Relaxed structures: Ti3TaC2N2

In Ti3TaC2N2, every Ta atom was replaced by V, Nb or W. Each began in the structure of Ti3TaC2N2, and the atoms and the lattice relaxed within its symmetry.

Ti3TaC2N2 (R-3m), relaxed in r2SCAN (VASP):
{"group": "R-3m", "cell": {"a": 3.062, "c": 29.925}, "sites": [["C", "6c", 0, 0, 0.1227], ["N", "6c", 0, 0, 0.3734], ["Ta", "3b", 0, 0, 0.5], ["Ti", "3a", 0, 0, 0], ["Ti", "6c", 0, 0, 0.2512]]}

Ti3TaC2N2 (R-3m), relaxed in N12 (VASP):
{"group": "R-3m", "cell": {"a": 3.022, "c": 29.5}, "sites": [["C", "6c", 0, 0, 0.1226], ["N", "6c", 0, 0, 0.3735], ["Ta", "3b", 0, 0, 0.5], ["Ti", "3a", 0, 0, 0], ["Ti", "6c", 0, 0, 0.2514]]}

Ti3VC2N2 (R-3m), relaxed in r2SCAN (VASP):
{"group": "R-3m", "cell": {"a": 2.998, "c": 29.371}, "sites": [["C", "6c", 0, 0, 0.1264], ["N", "6c", 0, 0, 0.3747], ["Ti", "3a", 0, 0, 0], ["Ti", "6c", 0, 0, 0.2481], ["V", "3b", 0, 0, 0.5]]}

Ti3VC2N2 (R-3m), relaxed in PBEsol (VASP):
{"group": "R-3m", "cell": {"a": 2.973, "c": 29.147}, "sites": [["C", "6c", 0, 0, 0.1265], ["N", "6c", 0, 0, 0.3749], ["Ti", "3a", 0, 0, 0], ["Ti", "6c", 0, 0, 0.2486], ["V", "3b", 0, 0, 0.5]]}

Ti3VC2N2 (R-3m), relaxed in N12 (VASP):
{"group": "R-3m", "cell": {"a": 2.955, "c": 28.976}, "sites": [["C", "6c", 0, 0, 0.1266], ["N", "6c", 0, 0, 0.375], ["Ti", "3a", 0, 0, 0], ["Ti", "6c", 0, 0, 0.2484], ["V", "3b", 0, 0, 0.5]]}

Ti3NbC2N2 (R-3m), relaxed in PBEsol (VASP):
{"group": "R-3m", "cell": {"a": 3.038, "c": 29.728}, "sites": [["C", "6c", 0, 0, 0.1222], ["N", "6c", 0, 0, 0.3734], ["Nb", "3b", 0, 0, 0.5], ["Ti", "3a", 0, 0, 0], ["Ti", "6c", 0, 0, 0.2515]]}

Ti3NbC2N2 (R-3m), relaxed in N12 (VASP):
{"group": "R-3m", "cell": {"a": 3.022, "c": 29.555}, "sites": [["C", "6c", 0, 0, 0.1222], ["N", "6c", 0, 0, 0.3734], ["Nb", "3b", 0, 0, 0.5], ["Ti", "3a", 0, 0, 0], ["Ti", "6c", 0, 0, 0.2513]]}

Ti3WC2N2 (R-3m), relaxed in PBEsol (VASP):
{"group": "R-3m", "cell": {"a": 3.012, "c": 29.585}, "sites": [["C", "6c", 0, 0, 0.1237], ["N", "6c", 0, 0, 0.3741], ["Ti", "3a", 0, 0, 0], ["Ti", "6c", 0, 0, 0.2508], ["W", "3b", 0, 0, 0.5]]}

Ti3WC2N2 (R-3m), relaxed in N12 (VASP):
{"group": "R-3m", "cell": {"a": 2.996, "c": 29.401}, "sites": [["C", "6c", 0, 0, 0.1237], ["N", "6c", 0, 0, 0.3741], ["Ti", "3a", 0, 0, 0], ["Ti", "6c", 0, 0, 0.2505], ["W", "3b", 0, 0, 0.5]]}

Ti3VC2N2 (R-3m), held on the lattice of Ti3TaC2N2, relaxed in r2SCAN (VASP):
{"group": "R-3m", "cell": {"a": 3.062, "c": 29.922}, "sites": [["C", "6c", 0, 0, 0.1263], ["N", "6c", 0, 0, 0.3746], ["Ti", "3a", 0, 0, 0], ["Ti", "6c", 0, 0, 0.2478], ["V", "3b", 0, 0, 0.5]]}

Ti3VC2N2 (R-3m), held on the lattice of Ti3TaC2N2, relaxed in PBEsol (VASP):
{"group": "R-3m", "cell": {"a": 3.04, "c": 29.688}, "sites": [["C", "6c", 0, 0, 0.1265], ["N", "6c", 0, 0, 0.3748], ["Ti", "3a", 0, 0, 0], ["Ti", "6c", 0, 0, 0.2483], ["V", "3b", 0, 0, 0.5]]}

Ti3VC2N2 (R-3m), held on the lattice of Ti3TaC2N2, relaxed in N12 (VASP):
{"group": "R-3m", "cell": {"a": 3.022, "c": 29.5}, "sites": [["C", "6c", 0, 0, 0.1266], ["N", "6c", 0, 0, 0.3748], ["Ti", "3a", 0, 0, 0], ["Ti", "6c", 0, 0, 0.2479], ["V", "3b", 0, 0, 0.5]]}
